Relaxed surfaces of InAsTe3 (R3m)

Miller indices refer to the conventional cell with roughly a = 4.1 Å, c = 31.3 Å. A slab's termination, or an adsorbate's site, needn't be the most stable one. Unless it was free, the lattice is the bulk crystal's, which may come from another functional.

A (0001) slab (2 As, 2 In and 6 Te atoms), relaxed in r2SCAN with the first 4 atoms held:
10
Lattice="4.1845 0 0 -2.0922 3.6239 0 0 0 31.406" pbc="T T F"
In 0 0 12.478
Te 2.092 1.208 14.019
Te 0 2.416 17.387
As 0 0 18.89
Te 0 0 7.168
As 2.092 1.208 8.673
Te 0 2.416 10.495
Te 2.092 1.208 20.713
In 0 2.416 22.704
Te 0 0 24.225

A (11-20) slab (6 As, 6 In and 18 Te atoms), relaxed in r2SCAN with the first 10 atoms held:
30
Lattice="7.2477 0 0 2.4159 10.2167 0 0 0 24.8012" pbc="T T F"
In 4.832 1.888 11.354
Te 2.416 3.429 11.354
Te 7.248 6.796 11.354
As 4.832 8.299 11.354
Te 2.416 10.14 11.354
In 1.208 1.888 13.447
Te 6.04 3.429 13.447
Te 3.624 6.796 13.447
As 8.456 8.299 13.447
Te 6.04 10.14 13.447
Te 2.621 3.227 6.507
Te 7.056 0.25 7.19
Te 7.204 6.964 7.251
As 5.041 8.353 7.438
In 4.81 1.924 7.503
In 1.253 2.347 8.83
Te 3.505 6.915 9.107
As 8.502 8.523 9.091
Te 5.823 10.199 9.232
Te 6.001 3.687 9.353
Te 2.377 3.687 15.449
Te 9.446 10.199 15.569
Te 7.129 6.915 15.694
As 4.878 8.523 15.71
In 4.877 2.347 15.971
In 1.186 1.924 17.299
As 8.665 8.353 17.364
Te 3.432 0.25 17.611
Te 3.581 6.964 17.551
Te 6.245 3.227 18.294

A (0 1 -1 11) slab (12 As, 12 In and 36 Te atoms), relaxed in r2SCAN with the first 24 atoms held:
60
Lattice="8.369 0 0 2.0922 16.7613 0 0 0 27.8691" pbc="T T F"
Te 2.092 15.158 11.588
Te 6.277 15.158 11.588
Te 2.092 9.275 11.863
Te 6.277 9.275 11.863
As 2.092 0.271 12.043
As 6.277 0.271 12.043
Te 4.184 2.35 12.766
Te 8.369 2.35 12.766
In 2.092 4.505 13.587
In 6.277 4.505 13.587
Te 4.184 12.285 13.797
Te 8.369 12.285 13.797
Te 4.184 6.402 14.072
Te 8.369 6.402 14.072
As 2.092 14.159 14.252
As 6.277 14.159 14.252
Te 4.184 16.239 14.975
Te 8.369 16.239 14.975
In 4.184 1.633 15.796
In 8.369 1.633 15.796
Te 2.092 9.413 16.006
Te 6.277 9.413 16.006
Te 2.092 3.53 16.281
Te 6.277 3.53 16.281
Te 3.828 3.865 7.186
Te 8.012 3.865 7.186
As 2.161 5.819 7.902
As 6.346 5.819 7.902
Te 3.822 7.921 8.33
Te 8.006 7.921 8.33
Te 4.636 12.015 8.599
Te 8.821 12.015 8.599
Te 1.843 1.05 9.302
Te 6.028 1.05 9.302
In 2.537 10.416 9.306
In 6.721 10.416 9.306
As 4.061 2.898 9.696
As 8.246 2.898 9.696
Te 1.789 5.064 10.418
Te 5.974 5.064 10.418
In 4.208 7.425 11.278
In 8.392 7.425 11.278
As 4.36 11.258 16.657
As 8.544 11.258 16.657
Te 1.964 13.461 17.204
Te 6.148 13.461 17.204
Te 4.151 6.499 18.025
Te 8.335 6.499 18.025
As 2.067 8.189 18.384
As 6.251 8.189 18.384
In 4.431 15.529 18.446
In 8.615 15.529 18.446
Te 0.238 0.654 18.601
Te 4.423 0.654 18.601
Te 4.232 10.451 19.47
Te 8.417 10.451 19.47
In 2.185 12.47 19.913
In 6.37 12.47 19.913
Te 4.291 14.2 20.991
Te 8.476 14.2 20.991

A (01-18) slab (6 As, 6 In and 18 Te atoms), relaxed in r2SCAN with the first 10 atoms held:
30
Lattice="4.1845 0 0 0 14.063 0 0 0 28.7" pbc="T T F"
Te 0 14.02 12.435
As 2.092 1.879 12.591
Te 0 4.046 12.978
In 2.092 6.304 13.45
Te 0 8.253 13.632
Te 2.092 11.53 15.068
As 0 13.452 15.223
Te 2.092 1.556 15.611
In 0 3.813 16.083
Te 2.092 5.763 16.264
Te 0 4.742 7.296
Te 0 12.951 7.284
As 2.092 6.658 7.709
Te 0 8.861 8.066
In 2.092 11.518 8.311
Te 2.092 2.214 9.816
As 0 4.161 9.966
Te 2.092 6.294 10.296
In 0 9.144 10.883
Te 2.092 11.067 11.121
Te 0 9.129 17.64
As 2.092 11.011 18.021
Te 0 13.233 18.222
In 2.092 1.36 18.939
Te 0 3.3 18.973
Te 2.092 6.581 20.148
As 0 8.301 20.202
Te 2.092 10.656 20.945
In 0 12.729 21.067
Te 2.092 0.565 21.749
